Relaxed surfaces of PbHf3O8 (P-42m)

Miller indices refer to the conventional cell with roughly a = 5.1 Å, c = 5.3 Å. A slab's termination, or an adsorbate's site, needn't be the most stable one. Unless it was free, the lattice is the bulk crystal's, which may come from another functional.

A (001) slab (6 Hf, 16 O and 2 Pb atoms), relaxed in r2SCAN with the first 8 atoms held:
24
Lattice="5.1107 0 0 0 5.1107 0 0 0 24.9864" pbc="T T F"
Pb 0 0 11.14
Hf 2.555 2.555 11.14
O 1.276 1.276 12.191
O 3.835 3.835 12.191
O 3.756 1.355 12.795
O 1.355 3.756 12.795
Hf 2.555 0 13.788
Hf 0 2.555 13.788
O 3.864 1.247 7.541
O 1.247 3.864 7.541
Hf 2.555 0 8.451
Hf 0 2.555 8.451
O 1.351 1.351 9.345
O 3.76 3.76 9.345
O 3.823 1.288 10.139
O 1.288 3.823 10.139
O 1.452 1.452 14.71
O 3.658 3.658 14.71
O 3.921 1.19 15.483
O 1.19 3.921 15.483
Hf 2.555 2.555 16.235
Pb 0 0 16.767
O 1.388 1.388 17.437
O 3.723 3.723 17.437

A (210) slab (30 Hf, 80 O and 10 Pb atoms), relaxed in r2SCAN with the first 44 atoms held:
120
Lattice="10.5904 0 0 0 11.4279 0 0 0 26.4279" pbc="T T F"
O 1.655 0.468 11.465
O 6.95 0.468 11.465
O 4.244 0.574 11.501
O 9.539 0.574 11.501
O 1.051 6.286 11.497
O 6.346 6.286 11.497
O 3.64 6.251 11.603
O 8.935 6.251 11.603
Pb 0 2.286 12.071
Pb 5.295 2.286 12.071
Hf 2.648 8 12.071
Hf 7.943 8 12.071
O 3.64 9.748 12.539
O 8.935 9.748 12.539
O 4.244 3.997 12.642
O 9.539 3.997 12.642
O 1.051 9.713 12.645
O 6.346 9.713 12.645
O 1.655 4.103 12.677
O 6.95 4.103 12.677
Hf 2.648 0 13.214
Hf 7.943 0 13.214
Hf 0 5.714 13.214
Hf 5.295 5.714 13.214
O 1.051 1.715 13.783
O 6.346 1.715 13.783
O 1.655 7.325 13.751
O 6.95 7.325 13.751
O 4.244 7.43 13.786
O 9.539 7.43 13.786
O 3.64 1.68 13.889
O 8.935 1.68 13.889
Hf 2.648 3.428 14.357
Hf 7.943 3.428 14.357
Pb 0 9.142 14.357
Pb 5.295 9.142 14.357
O 3.64 5.177 14.825
O 8.935 5.177 14.825
O 1.051 5.142 14.93
O 6.346 5.142 14.93
O 4.244 10.854 14.927
O 9.539 10.854 14.927
O 1.655 10.96 14.963
O 6.95 10.96 14.963
Pb 0.222 0.147 7.322
O 8.879 8.425 7.306
O 4.066 4.538 7.403
O 0.792 4.794 7.618
Hf 2.588 5.813 7.584
O 9.386 1.807 7.943
O 6.751 2.276 7.914
O 1.5 7.71 7.918
O 4.046 7.471 7.992
O 4.128 1.583 8.133
O 8.735 7.362 8.204
O 1.415 1.77 8.372
Hf 5.117 3.215 8.53
Hf 0.072 3.229 8.631
Hf 2.896 9.022 8.931
Hf 8.248 9.412 9.001
O 1.565 10.696 9.048
O 6.875 10.93 9.122
O 9.516 10.932 9.145
O 6.348 5.1 9.24
Hf 7.819 1.468 9.278
O 4.081 10.644 9.316
O 2.54 5.648 9.443
Hf 2.959 0.959 9.543
Pb 0.182 6.982 9.584
Pb 5.255 6.811 9.705
O 8.927 3.424 9.86
O 3.737 2.994 10.212
O 6.895 8.584 10.302
O 6.444 2.821 10.364
O 0.96 3.358 10.422
O 1.645 8.628 10.428
O 9.6 8.692 10.396
O 4.238 8.476 10.472
Hf 5.573 10.445 10.798
Hf 0.234 10.463 10.828
Hf 7.716 4.663 10.933
Hf 2.687 4.516 11.075
Hf 7.982 6.912 15.353
Hf 2.421 6.765 15.495
Hf 0.277 0.983 15.63
Hf 5.529 0.964 15.6
O 4.305 2.736 16.032
O 6.94 2.8 16
O 9.533 2.952 15.955
O 6.255 8.07 16.006
O 1.6 2.843 16.126
O 1.149 8.607 16.064
O 9.032 8.434 16.216
O 3.631 8.004 16.568
Pb 10.55 4.617 16.723
Pb 5.477 4.445 16.844
Hf 8.254 10.469 16.884
O 7.835 5.78 16.985
O 9.376 0.784 17.112
O 1.052 6.327 17.188
Hf 2.524 9.96 17.15
O 1.58 0.498 17.306
O 4.221 0.495 17.283
O 6.86 0.732 17.38
Hf 2.952 2.016 17.427
Hf 8.191 2.406 17.497
Hf 5.367 8.199 17.797
Hf 10.413 8.213 17.898
O 6.71 9.658 18.056
O 3.44 4.066 18.224
O 9.423 9.845 18.295
O 9.341 3.957 18.436
O 6.795 3.718 18.51
O 1.456 9.152 18.514
O 4.091 9.621 18.485
Hf 7.884 5.615 18.844
O 6.087 6.634 18.81
O 9.361 6.89 19.025
O 3.584 3.003 19.122
Pb 5.518 11.281 19.106

A (112) slab (15 Hf, 40 O and 5 Pb atoms), relaxed in r2SCAN with the first 24 atoms held:
60
Lattice="7.2276 0 0 0 8.9598 0 0 0 26.324" pbc="T T F"
Hf 1.807 0.321 11.551
Hf 5.421 0.321 11.551
O 1.809 2.723 11.772
O 5.418 2.723 11.772
O 1.916 7.237 11.819
O 5.312 7.237 11.819
O 0 0.996 12.288
O 3.614 0.82 12.417
O 0 5.424 12.398
O 3.614 5.42 12.401
Hf 0 3.344 12.619
Pb 3.614 3.344 12.619
Hf 1.807 6.366 13.687
Hf 5.421 6.366 13.687
O 1.804 8.767 13.907
O 5.423 8.767 13.907
O 1.698 4.322 13.954
O 5.53 4.322 13.954
O 3.614 7.041 14.423
O 0 2.505 14.536
O 3.614 2.509 14.534
O 0 6.865 14.552
Pb 0 0.429 14.755
Hf 3.614 0.429 14.755
O 1.68 0.008 7.437
O 5.548 0.008 7.437
Pb 3.614 0.412 8.113
O 0 2.664 8.24
Hf 0 0.64 8.386
O 3.614 2.53 8.364
Hf 1.8 3.249 9.551
Hf 5.427 3.249 9.551
O 1.851 5.543 9.577
O 5.376 5.543 9.577
O 1.619 1.262 9.782
O 5.609 1.262 9.782
O 3.614 8.266 10.018
O 0 8.292 10.14
O 3.614 3.968 10.313
Pb 0 6.219 10.423
O 0 3.788 10.46
Hf 3.614 6.223 10.532
Hf 1.806 3.537 15.821
Hf 5.422 3.537 15.821
O 1.843 5.803 15.929
O 5.385 5.803 15.929
O 1.877 1.551 16.353
O 5.351 1.551 16.353
O 0 8.466 16.592
O 3.614 8.502 16.555
O 3.614 4.049 16.748
O 0 4.169 16.681
Hf 0 6.422 16.718
Pb 3.614 6.402 17.042
Hf 1.813 0.269 17.996
Hf 5.415 0.269 17.996
O 1.716 7.161 18.079
O 5.512 7.161 18.079
O 0 0.729 18.797
O 3.614 0.661 18.842

A (111) slab (24 Hf, 64 O and 8 Pb atoms), relaxed in r2SCAN with the first 40 atoms held:
96
Lattice="7.3593 0 0 0.2609 12.5924 0 0 0 26.9397" pbc="T T F"
O 1.903 1.073 11.639
O 0.131 4.222 11.635
O 5.713 7.369 11.639
O 3.941 10.518 11.635
O 5.978 1.293 11.945
O 4.201 4.445 11.945
O 2.429 7.589 11.945
O 0.652 10.741 11.945
Pb 0.261 0.147 12.537
Hf 3.941 0.147 12.537
Hf 2.166 3.295 12.537
Hf 5.846 3.295 12.537
Hf 0.391 6.443 12.537
Pb 4.071 6.443 12.537
Hf 2.296 9.591 12.537
Hf 5.976 9.591 12.537
O 3.821 2.154 13.006
O 0.272 8.45 13.006
O 1.939 5.242 13.187
O 5.749 11.538 13.187
O 0.511 2.488 13.47
O 6.203 5.445 13.47
O 4.321 8.784 13.47
O 2.654 11.742 13.47
O 0.131 0.074 14.62
O 5.713 3.221 14.624
O 3.941 6.37 14.62
O 2.164 9.517 14.624
O 4.201 0.297 14.929
O 2.429 3.44 14.929
O 0.652 6.593 14.929
O 6.239 9.737 14.929
Hf 0.391 2.295 15.522
Pb 4.071 2.295 15.522
Hf 2.296 5.443 15.522
Hf 5.976 5.443 15.522
Pb 0.522 8.591 15.522
Hf 4.201 8.591 15.522
Hf 2.427 11.739 15.522
Hf 6.106 11.739 15.522
O 4.654 1.64 8.012
O 1.105 7.936 8.012
O 3.497 2.408 8.496
O 7.307 8.704 8.496
O 2.123 5.263 8.884
O 5.942 5.417 8.944
O 5.933 11.56 8.884
O 2.393 11.713 8.944
O 0.371 2.24 9.001
O 4.181 8.536 9.001
Pb 0.327 4.318 9.456
Pb 4.137 10.614 9.456
Hf 2.076 1.137 9.627
Hf 5.798 1.127 9.628
Hf 2.249 7.423 9.628
Hf 5.886 7.434 9.627
Hf 3.95 4.295 9.703
Hf 0.401 10.591 9.703
O 0.164 0.036 10.071
O 3.974 6.332 10.071
O 5.451 3.061 10.289
O 1.902 9.357 10.289
O 4.011 0.456 10.473
O 2.42 3.229 10.532
O 0.462 6.752 10.473
O 6.23 9.525 10.532
O 0.283 4.256 15.919
O 4.093 10.553 15.919
O 1.945 1.079 16.278
O 5.755 7.376 16.278
O 4.3 4.698 16.409
O 0.751 10.994 16.409
O 6.294 1.654 16.723
O 2.745 7.951 16.723
O 1.876 5.724 17.424
O 5.686 12.02 17.424
O 3.54 2.603 17.639
O 7.35 8.899 17.639
O 6.223 5.355 17.946
O 2.674 11.651 17.946
Hf 2.576 0.996 18.393
Hf 4.58 4.221 18.435
Hf 6.386 7.292 18.393
Hf 1.031 10.517 18.435
Hf 6.198 1.001 18.711
Hf 2.648 7.298 18.711
O 0.833 1.495 19.03
O 4.643 7.792 19.03
Pb 0.915 4.548 19.13
Pb 4.725 10.845 19.13
O 5.731 2.888 19.308
O 2.182 9.184 19.308
O 4.219 0.543 19.499
O 3.375 5.366 19.473
O 0.67 6.839 19.499
O 7.185 11.662 19.473
